Relaxed structures from a DFT study of interstitial H at the C core of the Lomer edge dislocation in SiC (F-43m)

They can include metastable forms and reference structures, such as a clean host or a free molecule. Learned potentials proposed many of the starting structures, and made any amorphous part.

The defect in the dipole's cell (C280HSi280, net moment 1 μB), relaxed in r2SCAN:
561
Lattice="15.3561 -15.482 -1.5404 15.3562 15.482 1.5401 0 0 12.3218" pbc="T T T"
Si 15.317 -13.819 0
C 13.92 -12.651 0
C 16.971 -12.724 0
Si 15.748 -9.396 0
Si 18.828 -9.441 0
Si 12.738 -9.319 0.001
Si 9.727 -9.212 -0.001
C 20.432 -8.352 0
C 14.277 -8.263 0
C 17.314 -8.303 0
C 8.186 -8.198 0
C 11.268 -8.211 0
Si 6.649 -5.163 0
Si 9.725 -5.163 0
Si 12.734 -5.072 0
Si 15.732 -4.986 0
Si 18.824 -4.945 0
Si 21.981 -4.891 0
Si 25.134 -4.9 0
C 8.187 -4.178 0
C 5.179 -4.06 0
C 11.196 -4.06 0
C 14.163 -3.905 0
C 17.217 -3.857 0
C 20.35 -3.789 0
C 26.757 -3.795 0
C 23.568 -3.733 0
Si 7.035 -1.041 0
Si 9.332 -1.042 0
Si 4.179 -0.677 0
Si 12.181 -0.676 0
Si 22.277 -0.736 0.001
Si 1.131 -0.582 0
Si 15.212 -0.575 0
Si 18.262 -0.498 0
Si 28.744 -0.515 0
Si 25.56 -0.373 0
C 15.07 -14.905 1.54
Si 14.076 -11.563 1.541
Si 17.124 -11.631 1.541
C 18.76 -10.56 1.541
C 15.666 -10.488 1.541
C 12.679 -10.373 1.542
Si 8.187 -7.185 1.54
Si 11.271 -7.189 1.54
Si 14.288 -7.195 1.541
Si 17.326 -7.19 1.54
Si 20.436 -7.203 1.541
Si 23.547 -7.211 1.542
C 6.641 -6.178 1.54
C 9.734 -6.178 1.54
C 12.777 -6.119 1.54
C 15.788 -6.08 1.54
C 18.869 -6.072 1.54
C 21.991 -6.04 1.542
Si 8.186 -3.176 1.541
Si 5.251 -3.018 1.541
Si 11.122 -3.018 1.541
Si 14.037 -2.821 1.541
Si 17.098 -2.753 1.538
Si 20.265 -2.665 1.536
Si 26.849 -2.672 1.543
Si 23.6 -2.572 1.542
C 6.771 -2.05 1.541
C 9.602 -2.05 1.54
C 3.931 -1.758 1.54
C 12.44 -1.757 1.54
C 15.458 -1.665 1.539
C 18.56 -1.595 1.53
C 28.538 -1.612 1.54
C 25.342 -1.488 1.548
Si 6.235 1.436 1.541
Si 10.129 1.437 1.541
Si 3.05 1.598 1.541
Si 13.308 1.603 1.541
Si 16.382 1.68 1.545
Si 27.655 1.759 1.541
Si 22.248 2.052 1.542
Si 24.843 2.094 1.549
C 8.184 2.409 1.541
C 4.78 2.656 1.541
C 11.583 2.658 1.541
C 14.739 2.768 1.542
C 20.696 3.037 1.538
C 26.394 3.053 1.545
C 23.53 3.306 1.537
Si 6.621 5.946 1.541
Si 9.75 5.945 1.541
Si 12.898 6.042 1.541
Si 15.973 6.094 1.543
Si 18.991 6.163 1.541
Si 22.001 6.272 1.54
C 8.187 7.109 1.541
C 11.298 7.128 1.541
C 14.411 7.182 1.541
C 17.452 7.218 1.541
C 20.46 7.273 1.54
Si 18.997 10.409 1.54
Si 12.916 10.532 1.54
Si 16.002 10.492 1.54
C 14.521 11.621 1.54
C 17.569 11.575 1.54
C 21.831 -1.553 1.598
Si 19.348 1.838 1.579
C 17.758 2.877 1.559
Si 15.315 -13.82 3.081
C 13.918 -12.652 3.081
C 16.97 -12.724 3.081
Si 15.748 -9.395 3.081
Si 18.828 -9.441 3.081
Si 12.739 -9.319 3.081
Si 9.727 -9.212 3.08
C 20.432 -8.353 3.081
C 14.277 -8.263 3.081
C 17.314 -8.302 3.08
C 8.187 -8.198 3.08
C 11.269 -8.21 3.08
Si 6.649 -5.163 3.081
Si 9.725 -5.163 3.081
Si 12.734 -5.072 3.081
Si 15.732 -4.985 3.08
Si 18.823 -4.946 3.08
Si 21.974 -4.883 3.08
Si 25.133 -4.894 3.087
C 8.187 -4.178 3.081
C 5.179 -4.06 3.081
C 11.196 -4.06 3.081
C 14.163 -3.905 3.081
C 17.216 -3.855 3.079
C 20.341 -3.79 3.079
C 26.756 -3.796 3.082
C 23.569 -3.717 3.089
Si 7.037 -1.04 3.081
Si 9.335 -1.041 3.081
Si 4.178 -0.677 3.081
Si 12.192 -0.676 3.081
Si 1.128 -0.583 3.081
Si 15.243 -0.579 3.08
Si 18.35 -0.508 3.077
Si 28.737 -0.516 3.08
Si 21.559 -0.376 3.08
Si 25.548 -0.37 3.083
C 5.898 0.377 3.081
C 10.472 0.378 3.08
C 2.8 0.515 3.081
C 13.568 0.519 3.08
C 16.654 0.585 3.078
C 19.745 0.689 3.068
C 27.331 0.674 3.081
C 22.728 1.057 3.084
C 24.366 1.062 3.079
Si 8.184 3.578 3.081
Si 4.907 3.762 3.081
Si 11.46 3.763 3.082
Si 14.595 3.859 3.084
Si 17.631 3.943 3.095
Si 20.609 4.098 3.081
Si 26.482 4.101 3.083
Si 23.539 4.279 3.078
C 6.595 4.783 3.081
C 9.774 4.784 3.081
C 12.963 4.925 3.082
C 16.049 5.008 3.088
C 19.051 5.108 3.081
C 22.012 5.267 3.08
C 25.07 5.263 3.079
Si 11.299 8.274 3.083
Si 14.405 8.292 3.082
Si 17.444 8.287 3.081
Si 20.459 8.294 3.081
C 9.752 9.436 3.084
C 12.866 9.407 3.082
C 15.944 9.4 3.081
C 18.954 9.363 3.081
Si 14.642 12.723 3.08
Si 17.693 12.66 3.081
C 16.271 13.812 3.08
C 15.068 -14.906 4.621
Si 14.075 -11.564 4.621
Si 17.124 -11.631 4.621
C 18.76 -10.56 4.621
C 15.665 -10.488 4.621
C 12.677 -10.375 4.621
Si 8.187 -7.185 4.621
Si 11.271 -7.189 4.621
Si 14.288 -7.194 4.621
Si 17.325 -7.19 4.621
Si 20.435 -7.203 4.621
Si 23.545 -7.21 4.622
C 6.641 -6.177 4.621
C 9.734 -6.178 4.621
C 12.776 -6.119 4.621
C 15.788 -6.079 4.62
C 18.867 -6.073 4.621
C 21.989 -6.037 4.622
Si 8.187 -3.175 4.621
Si 5.251 -3.017 4.621
Si 11.123 -3.017 4.621
Si 14.039 -2.82 4.621
Si 17.095 -2.754 4.62
Si 20.255 -2.666 4.619
Si 26.835 -2.67 4.62
Si 23.552 -2.546 4.619
C 6.771 -2.049 4.621
C 9.602 -2.049 4.621
C 3.93 -1.758 4.621
C 12.443 -1.757 4.621
C 15.461 -1.667 4.62
C 18.557 -1.606 4.618
C 28.531 -1.612 4.621
C 21.769 -1.483 4.622
C 25.32 -1.483 4.622
Si 6.234 1.436 4.621
Si 10.136 1.436 4.621
Si 3.049 1.598 4.621
Si 13.322 1.6 4.621
Si 16.411 1.667 4.621
Si 19.433 1.762 4.621
Si 27.651 1.758 4.621
Si 22.252 2.08 4.622
Si 24.833 2.081 4.621
C 8.185 2.409 4.621
C 4.78 2.655 4.621
C 11.59 2.656 4.621
C 14.756 2.761 4.621
C 17.807 2.837 4.622
C 20.7 3.047 4.621
C 26.386 3.046 4.621
C 23.542 3.316 4.62
Si 6.621 5.945 4.622
Si 9.751 5.945 4.622
Si 12.9 6.041 4.623
Si 15.975 6.094 4.625
Si 18.993 6.164 4.622
Si 22.002 6.273 4.621
C 8.187 7.109 4.622
C 11.299 7.127 4.623
C 14.412 7.183 4.623
C 17.453 7.219 4.621
C 20.461 7.274 4.621
Si 18.997 10.41 4.621
Si 12.914 10.532 4.622
Si 16.002 10.493 4.621
C 14.52 11.622 4.621
C 17.569 11.576 4.621
Si 15.315 -13.82 6.161
C 13.917 -12.652 6.161
C 16.969 -12.724 6.161
Si 15.748 -9.395 6.161
Si 18.828 -9.441 6.161
Si 12.739 -9.319 6.16
Si 9.727 -9.212 6.162
C 20.431 -8.352 6.161
C 14.277 -8.263 6.161
C 17.314 -8.302 6.161
C 8.187 -8.198 6.161
C 11.268 -8.21 6.162
Si 6.649 -5.163 6.161
Si 9.725 -5.163 6.161
Si 12.734 -5.072 6.161
Si 15.731 -4.986 6.161
Si 18.82 -4.946 6.161
Si 21.967 -4.88 6.161
Si 25.124 -4.885 6.161
C 8.187 -4.178 6.161
C 5.178 -4.059 6.161
C 11.196 -4.059 6.161
C 14.163 -3.905 6.161
C 17.214 -3.856 6.161
C 20.338 -3.79 6.161
C 26.75 -3.793 6.161
C 23.546 -3.697 6.161
Si 7.037 -1.04 6.161
Si 9.336 -1.04 6.161
Si 4.178 -0.677 6.161
Si 12.195 -0.676 6.161
Si 1.127 -0.583 6.161
Si 15.247 -0.58 6.161
Si 18.352 -0.513 6.161
Si 28.734 -0.516 6.161
Si 21.549 -0.369 6.161
Si 25.539 -0.369 6.161
C 5.897 0.377 6.161
C 10.474 0.377 6.161
C 2.8 0.515 6.161
C 13.572 0.517 6.161
C 16.66 0.58 6.161
C 19.757 0.676 6.161
C 27.328 0.672 6.161
C 22.724 1.064 6.161
C 24.362 1.064 6.161
Si 8.185 3.577 6.161
Si 4.907 3.762 6.161
Si 11.464 3.762 6.161
Si 14.604 3.854 6.161
Si 17.652 3.923 6.161
Si 20.607 4.1 6.161
Si 26.479 4.098 6.161
Si 23.542 4.282 6.161
C 6.595 4.783 6.161
C 9.776 4.782 6.161
C 12.968 4.922 6.161
C 16.062 4.998 6.161
C 19.052 5.109 6.161
C 22.013 5.267 6.161
C 25.072 5.265 6.161
Si 11.298 8.275 6.163
Si 14.403 8.293 6.162
Si 17.444 8.287 6.161
Si 20.459 8.295 6.161
C 9.749 9.437 6.165
C 12.864 9.408 6.162
C 15.944 9.4 6.161
C 18.954 9.364 6.161
Si 14.637 12.723 6.161
Si 17.692 12.66 6.161
C 16.269 13.812 6.161
C 15.07 -14.905 7.701
Si 14.076 -11.563 7.701
Si 17.124 -11.631 7.701
C 18.76 -10.56 7.701
C 15.666 -10.488 7.701
C 12.679 -10.373 7.7
Si 8.187 -7.185 7.702
Si 11.271 -7.189 7.702
Si 14.288 -7.195 7.701
Si 17.325 -7.19 7.701
Si 20.435 -7.203 7.701
Si 23.545 -7.21 7.7
C 6.641 -6.178 7.702
C 9.733 -6.178 7.701
C 12.776 -6.119 7.701
C 15.788 -6.079 7.702
C 18.867 -6.073 7.702
C 21.989 -6.037 7.701
Si 8.187 -3.175 7.701
Si 5.251 -3.017 7.701
Si 11.123 -3.017 7.701
Si 14.039 -2.82 7.702
Si 17.095 -2.754 7.702
Si 20.255 -2.666 7.704
Si 26.835 -2.67 7.702
Si 23.552 -2.546 7.704
C 6.771 -2.049 7.701
C 9.602 -2.049 7.701
C 3.93 -1.758 7.702
C 12.443 -1.757 7.701
C 15.461 -1.667 7.702
C 18.557 -1.606 7.704
C 28.531 -1.612 7.701
C 21.769 -1.483 7.7
C 25.32 -1.483 7.701
Si 6.234 1.435 7.701
Si 10.136 1.436 7.701
Si 3.048 1.598 7.701
Si 13.322 1.6 7.701
Si 16.411 1.667 7.701
Si 19.433 1.762 7.701
Si 27.651 1.758 7.701
Si 22.252 2.08 7.7
Si 24.833 2.081 7.701
C 8.185 2.409 7.701
C 4.779 2.655 7.701
C 11.591 2.656 7.701
C 14.756 2.761 7.701
C 17.807 2.837 7.7
C 20.7 3.047 7.701
C 26.386 3.046 7.701
C 23.542 3.316 7.703
Si 6.621 5.945 7.701
Si 9.751 5.945 7.701
Si 12.9 6.041 7.7
Si 15.975 6.094 7.697
Si 18.993 6.164 7.701
Si 22.002 6.272 7.701
C 8.186 7.109 7.701
C 11.299 7.125 7.701
C 14.412 7.182 7.699
C 17.453 7.219 7.701
C 20.461 7.274 7.701
Si 18.997 10.41 7.701
Si 12.911 10.533 7.701
Si 16 10.494 7.701
C 14.517 11.622 7.701
C 17.568 11.576 7.701
Si 15.317 -13.819 9.242
C 13.92 -12.651 9.241
C 16.971 -12.724 9.241
Si 15.748 -9.395 9.242
Si 18.828 -9.441 9.241
Si 12.738 -9.319 9.241
Si 9.727 -9.212 9.242
C 20.431 -8.353 9.241
C 14.277 -8.263 9.241
C 17.314 -8.302 9.242
C 8.186 -8.198 9.242
C 11.268 -8.21 9.242
Si 6.649 -5.163 9.242
Si 9.725 -5.163 9.241
Si 12.734 -5.072 9.241
Si 15.732 -4.986 9.242
Si 18.823 -4.946 9.242
Si 21.974 -4.883 9.242
Si 25.133 -4.894 9.235
C 8.187 -4.178 9.241
C 5.178 -4.06 9.241
C 11.196 -4.06 9.241
C 14.163 -3.905 9.241
C 17.216 -3.855 9.243
C 20.341 -3.79 9.244
C 26.756 -3.797 9.24
C 23.569 -3.717 9.234
Si 7.036 -1.04 9.242
Si 9.335 -1.04 9.241
Si 4.178 -0.677 9.242
Si 12.192 -0.676 9.242
Si 1.128 -0.583 9.242
Si 15.243 -0.579 9.242
Si 18.349 -0.507 9.245
Si 28.737 -0.516 9.242
Si 21.559 -0.376 9.242
Si 25.548 -0.37 9.239
C 5.897 0.377 9.242
C 10.472 0.378 9.242
C 2.8 0.515 9.242
C 13.568 0.519 9.242
C 16.654 0.585 9.244
C 27.331 0.674 9.241
C 22.728 1.057 9.238
C 24.366 1.062 9.244
Si 8.184 3.578 9.241
Si 4.907 3.762 9.242
Si 11.46 3.763 9.241
Si 14.595 3.858 9.238
Si 17.631 3.943 9.227
Si 20.608 4.098 9.241
Si 26.482 4.101 9.239
Si 23.539 4.279 9.244
C 6.594 4.783 9.241
C 9.774 4.783 9.241
C 12.963 4.924 9.24
C 16.049 5.008 9.234
C 19.051 5.108 9.241
C 22.012 5.267 9.242
C 25.07 5.263 9.243
Si 11.298 8.274 9.239
Si 14.404 8.292 9.24
Si 17.443 8.287 9.241
Si 20.459 8.294 9.241
C 9.749 9.437 9.238
C 12.865 9.407 9.24
C 15.943 9.4 9.241
C 18.954 9.363 9.241
Si 14.637 12.723 9.242
Si 17.692 12.66 9.242
C 16.268 13.812 9.242
C 19.745 0.689 9.254
C 21.83 -1.552 10.725
Si 19.347 1.839 10.742
C 15.074 -14.905 10.782
Si 14.076 -11.563 10.782
Si 17.124 -11.631 10.782
C 18.76 -10.56 10.782
C 15.666 -10.488 10.782
C 12.678 -10.374 10.782
Si 8.187 -7.185 10.782
Si 11.271 -7.189 10.782
Si 14.288 -7.195 10.782
Si 17.326 -7.19 10.782
Si 20.436 -7.203 10.781
Si 23.546 -7.211 10.781
C 6.64 -6.178 10.782
C 9.733 -6.178 10.782
C 12.777 -6.119 10.782
C 15.788 -6.08 10.782
C 18.869 -6.072 10.782
C 21.991 -6.04 10.78
Si 8.186 -3.176 10.782
Si 5.25 -3.018 10.782
Si 11.122 -3.018 10.782
Si 14.037 -2.821 10.781
Si 17.098 -2.753 10.784
Si 20.264 -2.665 10.787
Si 26.849 -2.672 10.779
Si 23.6 -2.571 10.781
C 6.77 -2.05 10.781
C 9.602 -2.05 10.782
C 3.931 -1.758 10.782
C 12.44 -1.757 10.782
C 15.458 -1.665 10.783
C 18.56 -1.594 10.792
C 28.538 -1.612 10.782
C 25.343 -1.488 10.774
Si 6.234 1.436 10.782
Si 10.129 1.437 10.781
Si 3.049 1.598 10.782
Si 13.308 1.603 10.781
Si 16.382 1.68 10.777
Si 27.655 1.759 10.781
Si 22.248 2.052 10.78
Si 24.843 2.094 10.774
C 8.184 2.409 10.782
C 4.78 2.656 10.782
C 11.583 2.658 10.781
C 14.739 2.768 10.781
C 17.758 2.878 10.762
C 20.696 3.037 10.784
C 26.394 3.053 10.777
C 23.53 3.306 10.785
Si 6.621 5.945 10.781
Si 9.75 5.945 10.781
Si 12.897 6.042 10.78
Si 15.973 6.094 10.779
Si 18.991 6.163 10.781
Si 22 6.272 10.782
C 8.187 7.109 10.781
C 11.298 7.127 10.78
C 14.411 7.182 10.78
C 17.452 7.218 10.781
C 20.459 7.273 10.782
Si 18.997 10.409 10.782
Si 12.915 10.531 10.781
Si 16.001 10.493 10.781
C 14.52 11.621 10.782
C 17.569 11.575 10.782
C 5.898 0.377 12.322
C 10.465 0.379 12.322
H 20.459 0.423 12.319
C 2.802 0.516 12.322
C 13.55 0.521 12.322
C 16.602 0.596 12.322
C 27.342 0.674 12.322
C 19.455 0.868 12.321
C 22.783 1.033 12.322
C 24.426 1.099 12.322
Si 8.184 3.578 12.322
Si 4.907 3.762 12.322
Si 11.458 3.764 12.322
Si 14.591 3.86 12.322
Si 17.629 3.943 12.322
Si 20.603 4.097 12.322
Si 26.48 4.1 12.322
Si 23.537 4.278 12.322
C 6.595 4.783 12.322
C 9.773 4.784 12.322
C 12.96 4.926 12.322
C 16.047 5.008 12.322
C 19.047 5.107 12.322
C 22.009 5.265 12.322
C 25.069 5.262 12.322
Si 11.299 8.274 12.32
Si 14.404 8.291 12.322
Si 17.443 8.286 12.322
Si 20.458 8.294 12.322
C 9.751 9.436 12.319
C 12.866 9.406 12.322
C 15.944 9.399 12.322
C 18.953 9.363 12.322
Si 14.642 12.723 12.322
Si 17.693 12.66 12.322
C 16.271 13.812 12.322
